Relaxed surfaces of CaRhMg2 (Pnma)

Miller indices refer to the conventional cell with roughly a = 7.9 Å, b = 8.1 Å, c = 5.7 Å. A slab's termination, or an adsorbate's site, needn't be the most stable one. Unless it was free, the lattice is the bulk crystal's, which may come from another functional.

A (011) slab (12 Ca, 24 Mg and 12 Rh atoms), relaxed in r2SCAN:
48
Lattice="7.851 0 0 0 9.6713 0 0 0 27.39" pbc="T T F"
Ca 3.47 3.373 7.533
Ca 0.455 8.209 7.533
Mg 6.724 1.7 7.647
Mg 5.053 6.536 7.647
Rh 1.025 2.741 8.781
Rh 2.9 7.577 8.781
Mg 2.653 0.59 8.855
Mg 1.272 5.425 8.855
Mg 6.514 4.14 9.195
Mg 5.262 8.976 9.195
Rh 4.936 1.982 9.603
Rh 6.841 6.818 9.603
Ca 7.589 1.185 10.725
Mg 2.679 3.038 10.723
Ca 4.188 6.021 10.725
Mg 1.247 7.874 10.723
Ca 3.645 0.068 12.042
Ca 0.28 4.904 12.042
Mg 5.215 3.066 12.132
Mg 6.562 7.901 12.132
Rh 2.941 4.241 13.145
Rh 0.984 9.077 13.145
Mg 1.328 2.088 13.502
Mg 2.597 6.924 13.502
Mg 6.523 0.674 13.888
Mg 5.254 5.51 13.888
Rh 6.867 3.357 14.245
Rh 4.91 8.192 14.245
Ca 4.206 2.694 15.348
Mg 1.289 4.532 15.258
Ca 7.571 7.53 15.348
Mg 2.636 9.368 15.258
Ca 0.262 1.577 16.665
Mg 6.604 4.56 16.667
Ca 3.663 6.413 16.665
Mg 5.172 9.395 16.667
Rh 2.915 0.78 17.787
Rh 1.01 5.615 17.787
Mg 2.589 3.458 18.195
Mg 1.337 8.293 18.195
Mg 5.198 2.172 18.535
Mg 6.579 7.008 18.535
Rh 6.826 0.021 18.609
Rh 4.951 4.857 18.609
Mg 1.127 1.062 19.743
Mg 2.798 5.898 19.743
Ca 7.396 4.225 19.857
Ca 4.381 9.06 19.857

A (101) slab (12 Ca, 24 Mg and 12 Rh atoms), relaxed in r2SCAN:
48
Lattice="7.8398 0 0 0 9.6804 0 0 0 29.3792" pbc="T T F"
Ca 1.96 3.26 7.643
Ca 1.96 8.209 8.39
Mg 4.354 0.813 8.884
Mg 7.405 0.813 8.884
Rh 1.96 5.471 9.38
Mg 4.429 6.388 9.695
Mg 7.331 6.388 9.695
Rh 1.96 1.369 9.826
Rh 5.88 8.681 10.114
Mg 0.344 3.568 10.362
Mg 3.576 3.568 10.362
Rh 5.88 4.64 11.312
Mg 0.469 9.109 11.305
Mg 3.451 9.109 11.305
Ca 5.88 1.66 11.819
Ca 1.96 6.089 12.089
Ca 5.88 7.187 12.656
Ca 1.96 1.9 12.946
Mg 4.385 4.158 13.476
Mg 7.375 4.158 13.476
Rh 1.96 8.705 13.558
Mg 4.366 -0.001 14.407
Mg 7.394 -0.001 14.407
Rh 1.96 4.657 14.643
Rh 5.88 2.227 14.736
Mg 0.446 6.885 14.972
Mg 3.474 6.885 14.972
Rh 5.88 7.86 15.822
Mg 0.465 2.727 15.903
Mg 3.455 2.727 15.903
Ca 5.88 4.985 16.433
Ca 1.96 9.378 16.723
Ca 5.88 0.796 17.29
Ca 1.96 5.224 17.56
Rh 1.96 2.245 18.067
Mg 4.389 7.456 18.074
Mg 7.37 7.456 18.074
Mg 4.264 3.317 19.017
Mg 7.496 3.317 19.017
Rh 1.96 7.884 19.265
Rh 5.88 5.515 19.553
Mg 0.509 0.496 19.684
Mg 3.411 0.496 19.684
Rh 5.88 1.413 19.999
Mg 0.435 6.072 20.495
Mg 3.485 6.072 20.495
Ca 5.88 8.356 20.989
Ca 5.88 3.625 21.736

A (010) slab (8 Ca, 16 Mg and 8 Rh atoms), relaxed in r2SCAN:
32
Lattice="5.6631 0 0 0 7.851 0 0 0 29.7912" pbc="T T F"
Mg 4.795 2.682 7.558
Mg 3.7 6.608 7.558
Ca 2.152 3.712 8.939
Ca 0.68 7.638 8.939
Rh 3.553 0.945 9.096
Rh 4.941 4.87 9.096
Mg 5.04 2.62 10.539
Mg 3.454 6.546 10.539
Mg 2.242 1.309 11.434
Mg 0.59 5.235 11.434
Ca 5.11 0.276 12.922
Rh 0.671 2.932 12.94
Ca 3.384 4.202 12.922
Rh 2.16 6.858 12.94
Mg 2.242 1.303 14.443
Mg 0.589 5.228 14.443
Mg 5.074 2.623 15.348
Mg 3.421 6.548 15.348
Rh 3.503 0.993 16.851
Ca 2.279 3.649 16.869
Rh 4.992 4.919 16.851
Ca 0.553 7.575 16.869
Mg 5.073 2.616 18.358
Mg 3.421 6.542 18.358
Mg 2.209 1.305 19.252
Mg 0.623 5.231 19.252
Rh 0.722 2.981 20.695
Rh 2.11 6.906 20.695
Ca 4.984 0.213 20.852
Ca 3.511 4.139 20.852
Mg 1.963 1.243 22.233
Mg 0.868 5.169 22.233

A (001) slab (8 Ca, 16 Mg and 8 Rh atoms), relaxed in r2SCAN:
32
Lattice="7.8398 0 0 0 7.851 0 0 0 24.8543" pbc="T T F"
Mg 0.364 6.72 7.571
Mg 3.556 6.72 7.571
Ca 5.88 4.223 7.67
Rh 1.96 0.909 7.965
Ca 1.96 3.628 8.694
Mg 4.413 1.303 8.824
Mg 7.347 1.303 8.824
Rh 5.88 6.782 8.904
Rh 5.88 2.937 10.298
Mg 4.351 5.201 10.406
Mg 7.409 5.201 10.406
Ca 1.96 7.551 10.465
Ca 5.88 0.246 11.597
Mg 0.462 2.601 11.585
Mg 3.458 2.601 11.585
Rh 1.96 4.882 11.67
Rh 1.96 0.957 13.185
Ca 5.88 4.171 13.258
Mg 0.462 6.526 13.269
Mg 3.458 6.526 13.269
Mg 4.351 1.276 14.448
Mg 7.409 1.276 14.448
Ca 1.96 3.626 14.39
Rh 5.88 6.862 14.556
Rh 5.88 2.856 15.95
Mg 4.413 5.229 16.03
Mg 7.347 5.229 16.03
Ca 1.96 7.554 16.16
Rh 1.96 4.835 16.889
Ca 5.88 0.297 17.184
Mg 0.364 2.795 17.283
Mg 3.556 2.795 17.283
